Relaxed crystal structures

Fe2PtBr8 (C2/m), relaxed in r2SCAN+U+rVV10:
{"group": "C2/m", "cell": {"a": 12.558, "b": 7.613, "c": 7.139, "beta": 95.18}, "sites": [["Fe", "4i", 0.2084, 0, 0.3301], ["Pt", "2a", 0, 0, 0], ["Br", "4i", 0.1588, 0, 0.6335], ["Br", "4i", 0.3893, 0, 0.3139], ["Br", "8j", 0.1187, 0.2306, 0.1393]]}

Fe2OBr4 (C2/m), relaxed in r2SCAN+U+rVV10:
{"group": "C2/m", "cell": {"a": 12.709, "b": 3.821, "c": 8.703, "beta": 106.58}, "sites": [["Fe", "4i", 0.0314, 0, 0.8156], ["O", "2a", 0, 0, 0], ["Br", "4i", 0.122, 0, 0.4007], ["Br", "4i", 0.3474, 0, 0.1902]]}

Fe3O2Br5 (Cm), relaxed in r2SCAN+U+rVV10:
{"group": "Cm", "cell": {"a": 12.378, "b": 3.812, "c": 12.188, "beta": 105.45}, "sites": [["Fe", "2a", 0, 0, 0], ["Fe", "2a", 0.925, 0, 0.2593], ["Fe", "2a", 0.7894, 0, 0.7395], ["O", "2a", 0.953, 0, 0.1249], ["O", "2a", 0.8945, 0, 0.8695], ["Br", "2a", 0.6287, 0, 0.0049], ["Br", "2a", 0.3035, 0, 0.2728], ["Br", "2a", 0.1625, 0, 0.7369], ["Br", "2a", 0.0789, 0, 0.4128], ["Br", "2a", 0.8536, 0, 0.5797]]}

Fe2OBr4 (C2/m), relaxed in r2SCAN+U+rVV10:
{"group": "C2/m", "cell": {"a": 9.353, "b": 9.533, "c": 8.489, "beta": 105.32}, "sites": [["O", "4e", 0.25, 0.25, 0], ["Fe", "8j", 0.3002, 0.25, 0.214], ["Br", "4i", 0.3808, 0, 0.2889], ["Br", "4i", 0.7503, 0, 0.2835], ["Br", "8j", 0.074, 0.1886, 0.3135]]}

Fe2OBr4 (C2/m), relaxed in PBE+U:
{"group": "C2/m", "cell": {"a": 14.575, "b": 3.907, "c": 9.436, "beta": 102.77}, "sites": [["Fe", "4i", 0.0113, 0, 0.8167], ["O", "2a", 0, 0, 0], ["Br", "4i", 0.1292, 0, 0.3536], ["Br", "4i", 0.3908, 0, 0.2214]]}

Fe3O2Br5 (C2/m), relaxed in r2SCAN+U+rVV10:
{"group": "C2/m", "cell": {"a": 23.809, "b": 3.815, "c": 15.115, "beta": 126.63}, "sites": [["Fe", "4i", 0.1563, 0, 0.1509], ["Fe", "4i", 0.1219, 0, 0.8896], ["Fe", "4i", 0.3281, 0, 0.3986], ["O", "4i", 0.1455, 0, 0.0241], ["O", "4i", 0.2438, 0, 0.2721], ["Br", "4i", 0.5903, 0, 0.1494], ["Br", "4i", 0.6786, 0, 0.8678], ["Br", "4i", 0.897, 0, 0.4058], ["Br", "4i", 0.0045, 0, 0.7489], ["Br", "4i", 0.3338, 0, 0.5548]]}

Fe2NBr3 (C2/m), relaxed in r2SCAN+U+rVV10:
{"group": "C2/m", "cell": {"a": 14.873, "b": 3.866, "c": 11.116, "beta": 107.04}, "sites": [["Fe", "4i", 0.0923, 0, 0.0559], ["Fe", "4i", -0.0096, 0, 0.2745], ["N", "4i", -0.0162, 0, 0.1117], ["Br", "4i", 0.6978, 0, 0.1129], ["Br", "4i", 0.146, 0, 0.3985], ["Br", "4i", 0.405, 0, 0.3261]]}

Fe3O2Br5 (Cmcm), relaxed in r2SCAN+U+rVV10:
{"group": "Cmcm", "cell": {"a": 3.817, "b": 12.576, "c": 22.897}, "sites": [["Fe", "4c", 0, 0.1688, 0.25], ["Fe", "8f", 0, 0.0289, 0.1165], ["O", "8f", 0, 0.0939, 0.1847], ["Br", "4c", 0, 0.7942, 0.25], ["Br", "8f", 0, 0.4055, 0.1123], ["Br", "8f", 0, 0.142, 0.038]]}

Fe5O3Br9 (Cm), relaxed in r2SCAN+U+rVV10:
{"group": "Cm", "cell": {"a": 12.512, "b": 3.815, "c": 20.951, "beta": 105.94}, "sites": [["Fe", "2a", 0, 0, 0], ["Fe", "2a", 0.9279, 0, 0.1513], ["Fe", "2a", 0.7888, 0, 0.8484], ["Fe", "2a", 0.9904, 0, 0.417], ["Fe", "2a", 0.9236, 0, 0.5698], ["O", "2a", 0.9559, 0, 0.0733], ["O", "2a", 0.8935, 0, 0.9244], ["O", "2a", 0.9553, 0, 0.4929], ["Br", "2a", 0.6269, 0, 0.0021], ["Br", "2a", 0.3066, 0, 0.1567], ["Br", "2a", 0.1632, 0, 0.847], ["Br", "2a", 0.0825, 0, 0.2405], ["Br", "2a", 0.8522, 0, 0.7557], ["Br", "2a", 0.0766, 0, 0.6596], ["Br", "2a", 0.8382, 0, 0.3263], ["Br", "2a", 0.3016, 0, 0.5747], ["Br", "2a", 0.6139, 0, 0.415]]}

Fe2OBr4 (C2/m), relaxed in r2SCAN+rVV10:
{"group": "C2/m", "cell": {"a": 12.632, "b": 3.807, "c": 8.665, "beta": 106.51}, "sites": [["Fe", "4i", 0.0321, 0, 0.8167], ["O", "2a", 0, 0, 0], ["Br", "4i", 0.1218, 0, 0.3988], ["Br", "4i", 0.3484, 0, 0.1906]]}
